Relaxed structures from a DFT study of these cases:
- an O vacancy with added NH near the interface of amorphous HfO2 on amorphous InGaZn4O7
- an O vacancy near the interface of amorphous HfO2 on amorphous InGaZn4O7

They can include metastable forms and reference structures, such as a clean host or a free molecule. Learned potentials proposed many of the starting structures, and made any amorphous part.

A periodic cell (Ga11HHf40In11NO156Zn44, charge +1, net moment 1 μB), relaxed in HSE06:
264
Lattice="11 0 0 0 11 0 0 0 26.5684" pbc="T T T"
O 4.399 8.623 0.105
O 10.956 7.108 0.531
O 2.963 6.48 0.631
In 1.475 2.516 0.842
O 6.781 8.965 0.904
O 9.732 9.487 0.88
Zn 0.179 10.779 1.045
Zn 7.334 7.099 1.084
O 6.176 5.537 1.309
Zn 5.915 1.8 1.402
Zn 2.866 8.375 1.387
O 1.311 4.478 1.458
O 1.869 9.961 1.531
In 7.997 10.507 1.537
O 5.183 10.988 1.471
Zn 4.421 6.019 1.94
O 10.879 1.576 2.02
Zn 3.346 0.08 2.118
Zn 10.184 7.904 2.163
O 7.824 1.422 2.269
O 2.637 1.867 2.46
Zn 5.537 9.194 2.48
O 5.41 3.218 2.594
O 8.905 4.102 2.678
Zn 6.923 4.361 2.693
Ga 9.31 2.341 2.753
O 8.446 7.214 2.77
O 4.255 7.819 2.836
Zn 1.5 5.173 3.205
O 3.476 5.439 3.618
O 0.136 6.51 3.642
O 7.084 9.952 3.57
Zn 0.999 1.814 3.71
In 3.744 3.204 3.726
O 4.056 10.562 3.948
O 10.259 9.165 3.951
In 9.064 5.673 4.105
Zn 8.2 8.587 4.343
Zn 5.837 0.233 4.408
O 1.733 3.512 4.418
O 9.939 1.846 4.5
Ga 3.7 7.099 4.531
O 7.111 4.853 4.625
O 2.233 8.347 4.677
Zn 10.072 10.922 4.748
Ga 0.432 7.947 4.758
O 5.023 2.061 5.044
O 1.32 0.314 5.104
Ga 2.798 10.068 5.125
Zn 6.356 3.358 5.497
O 8.271 7.172 5.666
O 5.073 7.417 5.703
O 10.037 4.93 5.844
Zn 1.036 4.617 5.911
Zn 9.555 3.035 6.086
Zn 6.521 6.139 6.06
O 2.348 5.98 6.32
O 8.962 10.46 6.268
O 6.111 10.889 6.412
O 0.071 7.859 6.552
Ga 1.191 1.339 6.66
Zn 5.432 9.021 6.743
Zn 4.681 1.273 6.77
O 7.787 2.438 6.812
O 3.513 9.752 6.808
O 0.418 2.957 6.933
O 5.386 4.535 6.885
Ga 7.731 0.551 7.055
In 9.464 6.511 7.294
Zn 10.311 9.513 7.347
O 2.854 1.247 7.447
Zn 3.704 5.227 7.507
Zn 1.926 7.442 7.55
O 0.192 0.237 7.75
O 7.642 5.547 8.044
In 6.59 3.676 8.421
O 6.404 8.359 8.39
Ga 2.748 10.499 8.399
O 5.258 2.043 8.489
O 1.64 9.022 8.646
Zn 0.598 3.864 8.732
O 10.706 5.591 8.734
O 9.596 8.337 8.809
O 7.69 0.276 8.917
O 2.559 4.132 8.89
O 3.472 6.838 8.874
Zn 3.297 2.356 9.181
Zn 4.591 8.331 9.44
Ga 0.236 0.874 9.48
Zn 5.719 0.538 9.592
In 7.918 9.284 9.572
O 4.236 10.24 9.566
In 6.677 6.428 9.65
O 2.031 0.637 9.837
O 10.678 2.535 9.82
O 5.283 4.852 10.024
In 0.368 8.996 10.227
O 7.362 3.284 10.424
Ga 10.251 6.021 10.435
O 10.198 10.676 10.407
In 3.256 5.443 10.463
Zn 8.058 1.484 10.631
O 8.428 6.297 10.89
O 5.813 7.812 10.875
O 3.928 2.131 11.024
O 0.469 7.192 11.135
Zn 5.492 3.297 11.335
O 6.459 0.613 11.362
In 3.441 10.977 11.511
O 10.37 4.608 11.649
O 8.199 9.214 11.633
Zn 8.392 4.413 11.654
Zn 10.733 2.683 11.756
O 1.697 9.732 11.886
O 2.178 4.534 12.044
O 3.598 6.703 12.212
Zn 9.484 10.645 12.217
O 9.091 1.611 12.333
Zn 2.057 7.906 12.314
Zn 2.623 2.617 12.399
Zn 6.582 10.097 12.524
Zn 8.214 7.459 12.575
Ga 5.04 7.759 12.612
O 4.678 9.577 12.555
H 6.456 1.4 12.97
O 0.911 1.782 12.972
Zn 0.531 5.401 13.059
O 5.087 3.894 13.198
O 3.709 0.874 13.438
O 6.481 6.946 13.435
O 8.177 4.171 13.555
Zn 3.367 5.038 13.623
Zn 1.095 10.812 13.693
O 1.34 7.043 13.848
O 10.184 9.929 13.843
N 6.593 1.811 13.917
O 9.457 6.735 13.891
Ga 8.435 2.377 13.979
Zn 6.417 5.009 14.005
O 7.129 9.532 14.3
O 2.775 3.145 14.382
Zn 10.748 8.089 14.389
Zn 4.102 10.189 14.533
O 10.843 4.303 14.599
O 4.495 8.129 14.741
Hf 4.598 2.241 14.753
O 2.197 9.604 14.836
Hf 0.911 2.61 14.998
O 9.598 1.732 15.242
Hf 9.225 5.304 15.35
Hf 8.74 10.226 15.378
O 1.092 0.75 15.546
O 3.059 5.69 15.454
Hf 2.566 7.647 15.489
Hf 6.462 7.812 15.537
O 7.206 5.869 15.626
O 4.752 0.662 16.01
O 4.989 3.75 16.072
O 8.465 8.328 16.126
O 8.164 3.755 16.213
O 0.65 7.914 16.213
O 7.58 0.527 16.398
O 10.27 9.967 16.596
O 1.715 3.269 16.774
Hf 1.335 10.248 16.878
O 5.367 6.604 17.026
O 5.892 9.121 16.997
Hf 3.292 4.586 17.15
O 9.79 6.024 17.149
O 2.908 8.788 17.205
Hf 8.732 2.082 17.26
Hf 6.558 4.721 17.391
Hf 10.11 8.02 17.513
Hf 5.876 0.082 17.625
O 1.94 0.695 18.074
O 10.208 3.497 18.091
Hf 4.477 7.946 18.203
O 10.183 1.017 18.265
O 7.238 2.918 18.34
O 2.935 6.239 18.278
Hf 0.891 2.289 18.513
O 4.846 4.289 18.499
O 7.644 5.813 18.74
O 0.303 9.422 18.666
O 7.56 0.374 18.885
O 8.725 8.693 18.902
O 4.765 9.912 18.937
O 5.107 1.501 19.187
O 2.309 3.812 19.153
Hf 9.509 5.088 19.195
O 0.297 6.9 19.32
Hf 9.384 10.61 19.557
O 5.633 7.447 19.835
Hf 4.178 3.236 20.082
Hf 1.835 5.69 20.059
Hf 7.196 2.002 20.305
Hf 7.656 7.708 20.294
O 8.626 3.647 20.405
Hf 1.072 8.775 20.38
O 0.628 2.006 20.521
Hf 4.356 10.984 20.529
O 2.768 7.571 20.587
O 2.401 10.312 20.553
O 10.935 4.688 20.709
O 8.979 1.133 20.813
O 8.982 6.416 20.907
O 5.883 3.418 21.097
O 10.88 10.351 21.054
O 3.326 1.668 21.157
O 3.536 4.974 21.165
O 8.353 9.526 21.265
O 6.175 0.505 21.38
Hf 10.006 2.732 21.569
Hf 4.687 7.408 21.669
Hf 1.58 0.713 21.83
O 4.709 9.463 21.878
O 10.949 7.993 22.059
O 6.709 7.998 22.152
O 1.398 5.955 22.292
Hf 10.218 5.895 22.441
O 5.726 5.895 22.626
O 7.834 2.527 22.652
Hf 6.587 10.051 22.706
Hf 9.88 9.866 22.842
O 10.841 1.161 22.936
O 1.73 3.269 22.968
Hf 6.54 4.08 22.953
O 1.634 9.723 22.991
Hf 2.95 4.692 23.123
O 10.294 3.95 23.183
O 3.552 7.291 23.345
O 8.266 5.498 23.404
Hf 1.521 7.711 23.463
O 8.28 10.891 23.539
O 4.617 3.496 23.619
O 2.362 1.002 23.766
O 8.83 8.279 23.779
Hf 7.111 7.083 24.083
O 5.728 0.595 24.206
Hf 0.541 2.472 24.483
O 10.95 6.719 24.463
O 6.047 8.89 24.481
Hf 7.756 1.515 24.629
O 10.787 9.664 24.724
Hf 4.059 1.896 24.839
O 2.453 5.692 24.84
O 7.185 3.587 24.942
Zn 9.14 4.144 24.877
Hf 1.844 10.439 24.976
O 9.541 2.105 25.086
O 5.599 6.125 25.241
O 2.148 8.423 25.273
Hf 3.912 7.17 25.445
O 2.399 2.905 25.591
Hf 9.852 8.093 25.629
O 3.666 0.032 25.736
O 10.989 4.106 25.728
O 8.194 6.995 25.894
O 0.824 0.877 26.042
Hf 5.563 10.189 26.036
Zn 5.914 4.407 26.239
O 7.297 0.375 26.28
O 5.123 2.606 26.354
Hf 1.097 5.636 26.388

A periodic cell (Ga11Hf40In11O157Zn44), relaxed in r2SCAN:
263
Lattice="11 0 0 0 11 0 0 0 26.5684" pbc="T T T"
O 4.368 8.621 0.128
O 10.891 7.155 0.573
O 2.915 6.497 0.661
In 1.518 2.544 0.831
O 9.689 9.543 0.865
O 6.726 9.002 0.954
Zn 0.149 10.819 1.06
Zn 7.305 7.149 1.154
O 6.16 5.582 1.305
O 5.17 0.018 1.514
Zn 5.881 1.831 1.467
O 1.297 4.492 1.474
Zn 2.858 8.388 1.503
O 1.852 9.987 1.466
In 7.962 10.533 1.622
O 10.865 1.616 1.973
Zn 4.409 6.013 1.979
Zn 3.321 0.084 2.126
Zn 10.126 7.962 2.206
O 7.788 1.483 2.282
O 2.641 1.882 2.454
O 5.354 3.314 2.532
O 8.885 4.154 2.65
Zn 5.516 9.177 2.601
Zn 6.905 4.389 2.714
Ga 9.299 2.392 2.753
O 8.388 7.285 2.795
O 4.233 7.799 2.868
Zn 1.449 5.167 3.244
O 3.433 5.417 3.591
O 0.088 6.503 3.617
O 7.047 9.993 3.612
Zn 0.979 1.841 3.686
In 3.741 3.238 3.765
O 10.261 9.175 3.886
O 4.03 10.563 3.947
In 9.025 5.726 4.123
Zn 5.799 0.293 4.41
O 1.706 3.514 4.434
O 9.961 1.874 4.479
O 2.184 8.34 4.522
Zn 8.206 8.728 4.529
O 7.083 4.888 4.626
Ga 3.614 7.018 4.62
Ga 0.4 7.944 4.733
Zn 10.147 10.939 4.704
O 1.261 0.288 5.038
O 5.065 2.093 5.004
Ga 2.744 10.031 5.086
Zn 6.44 3.361 5.549
O 8.284 7.194 5.688
O 5.081 7.383 5.674
O 10.055 4.95 5.848
Zn 1.045 4.667 5.919
Zn 9.565 3.06 6.101
Zn 6.532 6.135 6.126
O 8.899 10.311 6.076
O 2.417 6.059 6.197
O 6.02 10.9 6.423
O 0.095 7.877 6.54
Ga 1.155 1.356 6.594
O 7.809 2.382 6.698
Zn 5.405 9.008 6.664
Zn 4.682 1.423 6.761
O 3.36 9.485 6.764
Ga 7.749 0.503 6.889
O 0.451 2.998 6.944
O 5.334 4.483 6.879
O 2.845 1.127 7.283
In 9.479 6.511 7.327
Zn 10.255 9.51 7.329
Zn 2.005 7.614 7.439
Zn 3.68 5.243 7.492
O 0.038 0.305 7.649
O 7.634 5.537 7.994
O 6.406 8.381 8.302
Ga 2.712 10.483 8.283
O 5.141 2.05 8.564
In 6.448 3.745 8.562
O 1.52 9.113 8.636
O 7.783 0.272 8.738
Zn 0.595 3.839 8.763
O 10.733 5.579 8.77
O 3.397 6.869 8.788
O 9.545 8.363 8.826
O 2.576 4.089 8.952
Zn 5.797 0.399 9.323
Zn 3.292 2.321 9.317
Zn 4.604 8.292 9.275
Ga 0.195 0.862 9.403
O 4.211 10.207 9.431
In 6.755 6.536 9.621
O 2.026 0.745 9.725
In 7.847 9.347 9.657
O 10.54 2.502 9.803
O 5.345 5.023 9.963
In 0.25 8.938 10.225
Zn 8.278 1.444 10.4
In 3.333 5.506 10.436
O 10.15 10.737 10.424
O 7.349 3.186 10.498
Ga 10.312 5.991 10.487
O 5.856 8.055 10.8
O 8.467 6.284 10.923
O 6.596 0.524 11.061
O 0.481 7.181 11.243
O 3.946 1.867 11.294
In 3.383 10.805 11.326
Zn 5.815 2.474 11.636
Zn 8.408 4.378 11.589
Zn 10.732 2.61 11.74
O 10.435 4.548 11.676
O 8.228 9.274 11.735
O 1.615 9.76 11.797
O 2.301 4.566 12.087
O 3.667 6.868 12.209
Zn 9.516 10.652 12.284
O 9.069 1.596 12.392
Zn 2.575 2.675 12.363
Zn 8.299 7.518 12.549
Zn 2.07 8.022 12.532
Ga 5.128 7.963 12.512
O 4.699 9.81 12.742
Zn 6.639 10.433 12.674
O 0.926 1.718 12.971
Zn 0.633 5.334 13.057
O 5.156 3.938 13.277
O 6.075 1.388 13.407
O 6.518 7.087 13.394
O 8.286 4.216 13.527
Zn 3.607 5.195 13.453
Zn 1.123 10.689 13.674
Zn 6.528 5.12 13.842
O 9.473 6.777 13.907
O 1.327 6.926 13.948
O 10.231 9.94 13.946
Ga 8.653 2.461 13.995
O 2.932 2.63 14.343
Zn 10.798 8.082 14.413
O 2.371 9.336 14.385
O 7.198 9.632 14.39
O 6.892 1.987 14.489
O 10.925 4.195 14.597
Hf 4.832 2.43 14.838
Zn 4.174 10.05 14.818
Hf 0.979 2.466 15.021
O 4.58 8.065 14.959
O 9.756 1.75 15.318
Hf 9.312 5.3 15.278
O 3.13 5.553 15.269
O 1.22 0.559 15.531
O 7.266 5.876 15.534
Hf 6.598 7.854 15.499
Hf 8.821 10.269 15.482
Hf 2.607 7.557 15.562
O 4.764 0.659 15.9
O 5.051 3.825 16.201
O 8.22 3.796 16.212
O 0.709 8.101 16.249
O 8.558 8.355 16.172
O 7.677 0.575 16.537
O 1.772 3.263 16.75
O 10.23 10.05 16.881
O 3.043 9.161 17.015
O 5.991 9.263 16.983
Hf 3.287 4.702 17.092
O 9.791 6.053 17.072
O 5.684 6.741 17.108
Hf 1.342 10.292 17.089
Hf 8.771 2.183 17.3
Hf 6.619 4.867 17.376
Hf 5.9 0.194 17.615
O 3.03 6.654 17.577
Hf 10.172 7.995 17.577
Hf 4.578 8.13 18.046
O 10.227 3.606 18.14
O 1.911 0.801 18.213
O 10.19 1.128 18.379
O 7.247 2.998 18.354
O 4.803 4.556 18.522
Hf 0.877 2.428 18.585
O 7.688 5.926 18.791
O 0.509 9.263 18.789
O 4.755 10.056 18.928
O 7.488 0.397 18.995
O 8.797 8.704 18.975
O 2.236 4.087 19.138
O 5.099 1.655 19.174
Hf 9.527 5.184 19.235
O 0.157 6.641 19.224
Hf 9.318 10.672 19.595
O 5.537 7.557 19.805
Hf 4.184 3.417 20.074
Hf 7.167 2.095 20.323
Hf 7.604 7.747 20.294
O 8.587 3.713 20.442
Hf 1.589 5.662 20.361
Hf 4.349 0.14 20.525
O 0.557 2.168 20.57
O 2.638 7.511 20.648
Hf 1.156 8.96 20.609
O 2.405 10.493 20.663
O 8.925 1.197 20.87
O 10.814 4.735 20.899
O 8.887 6.478 21.017
O 3.29 1.856 21.093
O 5.862 3.53 21.115
O 10.817 10.457 21.089
O 3.416 4.949 21.31
O 8.28 9.596 21.285
O 6.115 0.635 21.438
Hf 9.898 2.816 21.668
Hf 4.633 7.453 21.675
O 4.678 9.533 21.827
Hf 1.56 0.945 21.886
O 10.94 7.962 22.066
O 6.65 8.05 22.163
O 1.316 5.878 22.451
O 5.693 5.941 22.592
Hf 10.042 5.995 22.625
O 7.799 2.604 22.699
Hf 6.539 10.104 22.695
O 1.595 3.114 22.912
Hf 9.853 9.905 22.876
O 10.794 1.179 23.022
Hf 6.476 4.136 23.019
O 1.548 9.668 22.969
Hf 2.819 4.547 23.244
O 10.197 4 23.317
O 3.537 7.388 23.384
O 8.168 5.519 23.504
Hf 1.493 7.678 23.53
O 4.568 3.495 23.642
O 8.245 10.915 23.572
O 2.505 0.907 23.715
O 8.845 8.232 23.739
Hf 7.033 7.153 24.109
O 5.694 0.644 24.226
O 10.886 6.745 24.544
O 6.045 8.965 24.495
Hf 0.399 2.509 24.574
Hf 7.688 1.519 24.691
O 10.734 9.715 24.753
Hf 4.064 1.863 24.868
O 2.377 5.728 24.859
O 7.126 3.599 25.015
Zn 9.048 4.17 25.022
Hf 1.826 10.445 24.97
O 9.465 2.111 25.201
O 5.547 6.119 25.219
O 2.093 8.443 25.317
O 2.342 2.978 25.474
Hf 3.865 7.172 25.491
Hf 9.793 8.158 25.692
O 3.626 0.042 25.808
O 10.908 4.149 25.809
O 8.111 7.097 25.916
O 0.822 0.919 26.01
Hf 5.53 10.192 26.12
O 7.27 0.377 26.312
Zn 5.865 4.416 26.32
O 5.062 2.614 26.394
Hf 1.043 5.689 26.458
